Relaxed point defects in La3InTe6 (Pnnm)

Each is one defect in a periodic cell, named by the atoms that it adds and removes. Nearby atoms may have rearranged, and its site needn't be the most stable one. Unless it was free, the lattice is the bulk crystal's, which may come from another functional.

One interstitial In atom (In13La36Te72, charge +2, atomic moments summing to 0.6 μB), relaxed in r2SCAN:
121
Lattice="0 0 13.4713 15.6467 0 0 0 19.1861 0" pbc="T T T"
Te 6.163 7.837 0.014
Te 9.435 11.313 0.01
In 15.627 19.16 0.798
Te 4.848 0.309 2.202
Te 13.979 1.742 2.243
Te 10.534 4.143 2.193
La 0.546 4.172 2.204
Te 5.973 4.677 2.198
La 3.857 7.435 2.249
Te 9.394 7.444 2.19
Te 6.214 11.694 2.186
La 11.74 11.708 2.247
Te 9.628 14.467 2.193
Te 5.064 14.998 2.183
La 15.047 14.965 2.21
Te 1.638 17.38 2.22
Te 10.764 18.839 2.202
In 7.809 19.168 2.199
La 12.54 6.777 2.253
La 3.073 12.353 2.271
Te 0.358 7.465 2.418
Te 15.228 11.681 2.457
In 7.801 9.568 3.027
Te 8.117 1.945 4.445
Te 1.622 2.035 4.42
La 8.343 5.279 4.441
Te 12.689 9.243 4.444
Te 2.913 9.892 4.445
La 7.258 13.863 4.436
Te 13.983 17.107 4.417
Te 7.483 17.197 4.438
La 11.642 2.044 4.476
La 4.813 2.683 4.456
Te 13.784 4.826 4.455
Te 2.741 5.341 4.463
Te 6.176 7.815 4.531
Te 9.421 11.327 4.527
Te 12.854 13.798 4.468
Te 1.824 14.322 4.451
La 10.79 16.459 4.453
La 3.962 17.104 4.475
In 15.624 9.559 4.59
In 15.625 19.165 5.302
Te 4.844 0.294 6.695
La 0.53 4.186 6.674
Te 10.543 4.16 6.689
Te 5.976 4.675 6.686
La 12.604 6.819 6.694
Te 0.304 7.535 6.684
La 3.836 7.474 6.722
Te 9.434 7.461 6.668
La 11.764 11.65 6.72
Te 15.3 11.598 6.685
Te 6.166 11.682 6.665
La 2.994 12.329 6.692
Te 9.626 14.464 6.679
La 15.072 14.949 6.667
Te 5.06 14.984 6.685
Te 10.762 18.845 6.694
In 7.804 19.163 6.684
Te 13.991 1.722 6.767
Te 1.613 17.418 6.769
In 7.797 9.57 7.462
In 15.626 9.565 8.779
Te 8.118 1.944 8.93
Te 1.619 2.027 8.91
La 4.815 2.676 8.939
Te 13.783 4.821 8.915
Te 2.739 5.332 8.911
La 8.34 5.28 8.909
Te 12.692 9.243 8.95
Te 2.912 9.894 8.943
Te 12.854 13.809 8.905
La 7.266 13.86 8.903
Te 1.82 14.319 8.908
La 10.791 16.462 8.933
Te 13.987 17.111 8.9
Te 7.487 17.197 8.93
La 11.634 2.043 8.961
Te 6.177 7.823 8.993
Te 9.424 11.316 8.988
La 3.969 17.103 8.964
In 15.632 19.156 9.816
Te 0.36 7.464 10.947
Te 15.226 11.682 10.919
La 0.543 4.167 11.147
La 12.543 6.776 11.134
Te 9.398 7.44 11.143
Te 6.213 11.698 11.134
La 3.072 12.354 11.117
La 15.05 14.969 11.13
Te 4.852 0.306 11.19
Te 10.531 4.142 11.186
Te 5.974 4.674 11.171
La 3.853 7.432 11.183
La 11.744 11.715 11.182
Te 9.629 14.474 11.165
Te 5.063 14.995 11.189
Te 10.764 18.838 11.189
In 7.811 19.166 11.172
Te 13.979 1.732 11.271
Te 1.634 17.392 11.284
In 7.804 9.569 11.955
Te 8.106 1.945 13.423
Te 1.619 2.05 13.401
La 4.799 2.705 13.432
Te 13.854 4.957 13.42
La 8.336 5.28 13.412
Te 2.716 5.375 13.424
In 15.137 8.341 13.417
Te 12.436 9.168 13.431
Te 3.17 9.977 13.425
In 0.513 10.981 13.422
Te 12.883 13.766 13.426
La 7.267 13.86 13.405
Te 1.715 14.123 13.419
La 10.807 16.442 13.43
Te 13.988 17.086 13.395
Te 7.504 17.197 13.421
La 11.612 2.022 13.452
La 4.021 17.145 13.45

La in place of one Te atom (In12La37Te71, charge +4, atomic moments summing to 0.6 μB), relaxed in r2SCAN:
120
Lattice="0 0 13.4713 15.6467 0 0 0 19.1861 0" pbc="T T T"
Te 8.181 1.921 0.01
La 11.714 1.892 0.019
La 4.965 2.672 0.016
Te 12.85 13.74 -0.001
La 7.203 13.851 0.013
La 10.718 16.406 0.011
Te 13.876 17.046 0.012
La 3.877 17.133 0.016
Te 7.453 17.187 0.015
Te 2.871 9.852 0.059
Te 14.101 5.055 0.177
Te 2.764 5.566 0.18
Te 12.896 9.1 0.152
La 0.375 7.676 0.569
Te 14.142 1.543 2.249
Te 10.592 4.043 2.249
In 8.012 9.752 2.201
Te 4.996 15.02 2.248
Te 1.472 17.593 2.24
Te 4.852 0.324 2.264
La 0.671 3.954 2.348
Te 6.113 4.707 2.255
La 12.41 6.708 2.33
Te 9.401 7.366 2.273
La 4.374 7.563 2.312
Te 6.062 11.714 2.253
La 11.714 11.693 2.255
La 2.93 12.408 2.256
Te 9.573 14.402 2.255
La 15.017 15.003 2.26
Te 10.756 18.806 2.268
In 7.805 19.135 2.272
Te 15.254 11.675 2.455
Te 14.007 4.96 4.43
Te 2.751 5.526 4.374
Te 12.79 9.197 4.435
Te 2.844 9.834 4.402
Te 8.171 1.933 4.514
La 11.76 1.972 4.502
La 4.925 2.731 4.506
Te 9.341 11.18 4.492
Te 12.806 13.77 4.518
La 7.194 13.852 4.495
Te 1.755 14.372 4.508
La 10.695 16.418 4.511
Te 13.865 17.031 4.502
La 3.882 17.138 4.492
Te 7.439 17.189 4.509
In 15.637 19.156 4.525
Te 1.793 2.082 4.637
La 8.429 5.252 4.553
Te 6.403 7.979 4.637
In 15.626 9.742 4.807
Te 4.87 0.317 6.746
Te 14.165 1.652 6.724
Te 10.684 4.115 6.743
La 3.95 7.49 6.745
Te 0.373 7.577 6.744
Te 6.092 11.726 6.735
La 11.685 11.661 6.739
La 2.945 12.372 6.729
Te 9.552 14.392 6.741
Te 4.999 15.013 6.732
La 15.01 14.989 6.747
Te 1.479 17.557 6.744
Te 10.775 18.834 6.745
La 0.639 4.255 6.763
Te 6.048 4.725 6.757
La 12.735 6.786 6.773
Te 9.595 7.388 6.771
In 7.856 9.571 6.83
Te 15.258 11.664 6.825
In 7.82 19.172 6.756
In 0.014 9.56 8.846
In 0.041 19.166 8.89
Te 8.2 1.947 9.014
La 11.775 1.996 9.002
Te 1.735 2.162 9.002
La 4.927 2.696 8.998
Te 13.889 4.788 9.006
La 8.466 5.259 9.01
Te 2.865 5.39 8.997
Te 6.358 7.923 8.986
Te 12.729 9.247 9.008
Te 2.932 9.937 8.987
Te 9.314 11.224 8.992
Te 12.776 13.812 8.957
La 7.184 13.856 8.988
Te 1.785 14.382 8.966
La 10.694 16.437 8.979
La 3.908 17.128 8.984
Te 13.866 17.082 8.98
Te 7.444 17.196 8.99
Te 15.225 11.785 10.906
Te 0.368 7.561 11.03
In 7.846 9.569 11.116
Te 4.859 0.305 11.241
La 0.643 4.24 11.208
La 12.718 6.815 11.229
Te 9.585 7.394 11.24
La 3.993 7.534 11.216
Te 6.095 11.732 11.245
La 11.706 11.708 11.205
La 2.956 12.403 11.204
Te 9.573 14.401 11.234
Te 5.001 15.022 11.243
La 15.006 15.035 11.208
Te 1.488 17.573 11.215
Te 10.775 18.811 11.237
In 7.815 19.147 11.241
Te 14.153 1.671 11.3
Te 10.715 4.118 11.298
Te 6.028 4.731 11.259
In 15.557 10.687 13.348
In 0.023 19.168 13.349
Te 1.797 2.138 13.434
Te 6.398 7.977 13.385
La 8.437 5.256 13.457
Te 9.363 11.19 13.457
Te 1.714 14.314 13.463
